Relaxed structures: Im-3m Nb(111) on P-3m1 La2O2S(0001)

3 cells of Nb(111) on 4 of La2O2S(0001), with [11-2] along [11-20]; the film is strained by +0.2% and +0.2% in the plane and −0.1% along its normal. The learned potential PET-MAD placed the film on the substrate, for up to three pairs of terminations. DFT then relaxed up to 6 Å on each side of the interface, with the rest of the substrate held and the rest of the film rigid, and the same atoms of each slab alone.

The interface (La24Nb39O24S12), relaxed in r2SCAN+rVV10:
99
Lattice="8.0848 0 0 -4.0424 7.0017 0 0 0 44.8" pbc="T T F"
O -0.005 2.33 6.522
O 4.037 2.33 6.522
O -2.026 5.831 6.522
O 2.016 5.831 6.522
La 2.015 1.164 7.091
La 6.057 1.164 7.091
La -0.006 4.665 7.091
La 4.036 4.665 7.091
S 4.037 0.001 9.058
S 8.08 0.001 9.058
S 2.016 3.501 9.058
S 6.059 3.501 9.058
La -0.007 2.331 11.015
La 4.035 2.331 11.015
La -2.028 5.832 11.015
La 2.014 5.832 11.015
O 2.021 1.167 11.648
O 6.064 1.167 11.648
O 0 4.668 11.648
O 4.042 4.668 11.648
O 0 2.334 13.428
O 4.042 2.334 13.428
O -2.021 5.835 13.428
O 2.021 5.835 13.428
La 2.021 1.167 14.062
La 6.064 1.167 14.062
La 0 4.668 14.062
La 4.042 4.668 14.062
S 0 0 16.003
S 4.042 0 16.003
S -2.021 3.501 16.003
S 2.021 3.501 16.003
La 0 2.334 17.945
La 4.042 2.334 17.945
La -2.021 5.835 17.945
La 2.021 5.835 17.945
O 2.021 1.167 18.579
O 6.064 1.167 18.579
O 0 4.668 18.579
O 4.042 4.668 18.579
O 0 2.334 20.359
O 4.042 2.334 20.359
O -2.021 5.835 20.359
O 2.021 5.835 20.359
La 2.017 1.172 20.994
La 6.063 1.167 20.991
La 0.005 4.668 20.994
La 4.039 4.664 20.995
S 4.055 0.042 22.922
S -1.99 3.468 22.921
S 3.997 6.991 22.924
S 2.019 3.502 22.985
La -2.021 5.833 24.783
La 0.128 2.126 24.932
La 4.159 2.54 24.921
La 1.782 5.83 24.926
O 2.295 1.096 25.414
O -0.203 4.453 25.434
O 3.964 4.937 25.415
O 6.067 1.179 25.65
Nb 2.873 1.103 27.392
Nb -0.477 3.966 27.416
Nb 3.661 5.423 27.391
Nb 6.052 1.158 27.748
Nb 2.049 3.488 28.292
Nb -2.044 5.864 28.404
Nb 0.547 1.2 29.039
Nb 4.756 3.381 29.035
Nb 0.765 5.918 29.034
Nb 3.361 1.17 30.12
Nb -0.674 3.507 30.094
Nb 3.384 5.822 30.121
Nb 6.076 1.168 30.993
Nb 2.026 3.5 31.037
Nb -2.01 5.833 31.064
Nb 0.661 1.169 31.984
Nb 4.722 3.474 31.988
Nb 0.708 5.869 31.964
Nb 3.382 1.183 32.92
Nb -0.66 3.517 32.92
Nb 3.382 5.851 32.92
Nb 6.075 1.183 33.862
Nb 2.033 3.517 33.862
Nb -2.01 5.851 33.862
Nb 0.683 1.183 34.819
Nb 4.726 3.517 34.819
Nb 0.683 5.851 34.819
Nb 3.38 1.185 35.732
Nb -0.663 3.518 35.732
Nb 3.379 5.852 35.732
Nb 6.076 1.185 36.792
Nb 2.033 3.519 36.792
Nb -2.009 5.853 36.792
Nb 0.684 1.184 37.598
Nb 4.726 3.518 37.598
Nb 0.684 5.852 37.598
Nb 3.376 1.188 38.291
Nb -0.666 3.521 38.291
Nb 3.376 5.855 38.291

The strained slab of Im-3m Nb(111) alone (Nb39), relaxed in r2SCAN+rVV10:
39
Lattice="8.0848 0 0 -4.0424 7.0017 0 0 0 24" pbc="T T F"
Nb 3.365 1.159 6.689
Nb -0.682 3.495 6.689
Nb 3.36 5.825 6.689
Nb -2.026 5.825 7.35
Nb 6.059 1.158 7.35
Nb 2.016 3.491 7.351
Nb 0.664 1.149 8.155
Nb 4.707 3.483 8.154
Nb 0.664 5.817 8.154
Nb 3.353 1.137 9.223
Nb -0.69 3.472 9.223
Nb 3.353 5.806 9.223
Nb 6.054 1.148 10.113
Nb 2.011 3.482 10.113
Nb -2.031 5.815 10.113
Nb 0.665 1.148 11.062
Nb 4.707 3.482 11.062
Nb 0.665 5.816 11.062
Nb 3.371 1.168 11.997
Nb -0.672 3.502 11.997
Nb 3.371 5.836 11.997
Nb 6.064 1.168 12.938
Nb 2.021 3.502 12.938
Nb -2.021 5.836 12.938
Nb 0.671 1.168 13.896
Nb 4.714 3.502 13.896
Nb 0.671 5.836 13.896
Nb 3.368 1.17 14.809
Nb -0.674 3.504 14.809
Nb 3.368 5.838 14.809
Nb 6.064 1.17 15.868
Nb 2.022 3.504 15.868
Nb -2.021 5.838 15.868
Nb 0.672 1.169 16.675
Nb 4.715 3.503 16.675
Nb 0.672 5.837 16.675
Nb 3.364 1.173 17.368
Nb -0.678 3.507 17.368
Nb 3.364 5.84 17.368
